Relaxed structures: NaCu2VSe4

In NaCu2VSe4, every Se atom was replaced by S or Te. Each began in the structure of NaCu2VSe4, and the atoms and the lattice relaxed within its symmetry.

NaCu2VSe4 (P-42m), unstable to distortion according to a learned potential, relaxed in PBEsol (Quantum ESPRESSO):
{"group": "P-42m", "cell": {"a": 5.493, "c": 7.075}, "sites": [["Cu", "2f", 0, 0.5, 0.5], ["Na", "1a", 0, 0, 0], ["Se", "4n", 0.2436, 0.2436, 0.3084], ["V", "1c", 0, 0, 0.5]]}

NaCu2VSe4 (P-42m), unstable to distortion according to a learned potential, relaxed in SCAN (VASP):
{"group": "P-42m", "cell": {"a": 5.536, "c": 7.063}, "sites": [["Cu", "2f", 0, 0.5, 0.5], ["Na", "1a", 0, 0, 0], ["Se", "4n", 0.2415, 0.2415, 0.3083], ["V", "1c", 0, 0, 0.5]]}

NaCu2VS4 (P-42m), relaxed in PBEsol (Quantum ESPRESSO):
{"group": "P-42m", "cell": {"a": 5.316, "c": 6.796}, "sites": [["Cu", "2f", 0, 0.5, 0.5], ["Na", "1a", 0, 0, 0], ["S", "4n", 0.238, 0.238, 0.3148], ["V", "1c", 0, 0, 0.5]]}

NaCu2VS4 (P-42m), relaxed in r2SCAN (VASP):
{"group": "P-42m", "cell": {"a": 5.378, "c": 6.804}, "sites": [["Cu", "2f", 0, 0.5, 0.5], ["Na", "1a", 0, 0, 0], ["S", "4n", 0.2354, 0.2354, 0.3146], ["V", "1c", 0, 0, 0.5]]}

NaCu2VS4 (P-42m), relaxed in SCAN (VASP):
{"group": "P-42m", "cell": {"a": 5.345, "c": 6.782}, "sites": [["Cu", "2f", 0, 0.5, 0.5], ["Na", "1a", 0, 0, 0], ["S", "4n", 0.2366, 0.2366, 0.314], ["V", "1c", 0, 0, 0.5]]}

NaCu2VTe4 (P-42m), unstable to distortion according to a learned potential, relaxed in PBEsol (Quantum ESPRESSO):
{"group": "P-42m", "cell": {"a": 5.785, "c": 7.527}, "sites": [["Cu", "2f", 0, 0.5, 0.5], ["Na", "1a", 0, 0, 0], ["Te", "4n", 0.2532, 0.2532, 0.301], ["V", "1c", 0, 0, 0.5]]}

NaCu2VTe4 (P-42m), unstable to distortion according to a learned potential, relaxed in r2SCAN (VASP):
{"group": "P-42m", "cell": {"a": 5.882, "c": 7.55}, "sites": [["Cu", "2f", 0, 0.5, 0.5], ["Na", "1a", 0, 0, 0], ["Te", "4n", 0.2491, 0.2491, 0.3031], ["V", "1c", 0, 0, 0.5]]}

NaCu2VTe4 (P-42m), unstable to distortion according to a learned potential, relaxed in SCAN (VASP):
{"group": "P-42m", "cell": {"a": 5.81, "c": 7.486}, "sites": [["Cu", "2f", 0, 0.5, 0.5], ["Na", "1a", 0, 0, 0], ["Te", "4n", 0.2518, 0.2518, 0.3023], ["V", "1c", 0, 0, 0.5]]}

NaCu2VS4 (P-42m), held on the lattice of NaCu2VSe4, relaxed in HSE06 (VASP):
{"group": "P-42m", "cell": {"a": 5.64, "c": 7.154}, "sites": [["Cu", "2f", 0, 0.5, 0.5], ["Na", "1a", 0, 0, 0], ["S", "4n", 0.2229, 0.2229, 0.3264], ["V", "1c", 0, 0, 0.5]]}

NaCu2VS4 (P-42m), held on the lattice of NaCu2VSe4, relaxed in PBEsol (Quantum ESPRESSO):
{"group": "P-42m", "cell": {"a": 5.493, "c": 7.075}, "sites": [["Cu", "2f", 0, 0.5, 0.5], ["Na", "1a", 0, 0, 0], ["S", "4n", 0.2323, 0.2323, 0.3251], ["V", "1c", 0, 0, 0.5]]}

NaCu2VS4 (P-42m), held on the lattice of NaCu2VSe4, relaxed in r2SCAN (VASP):
{"group": "P-42m", "cell": {"a": 5.573, "c": 7.087}, "sites": [["Cu", "2f", 0, 0.5, 0.5], ["Na", "1a", 0, 0, 0], ["S", "4n", 0.2293, 0.2293, 0.325], ["V", "1c", 0, 0, 0.5]]}

NaCu2VS4 (P-42m), held on the lattice of NaCu2VSe4, relaxed in SCAN (VASP):
{"group": "P-42m", "cell": {"a": 5.536, "c": 7.066}, "sites": [["Cu", "2f", 0, 0.5, 0.5], ["Na", "1a", 0, 0, 0], ["S", "4n", 0.2306, 0.2306, 0.3246], ["V", "1c", 0, 0, 0.5]]}
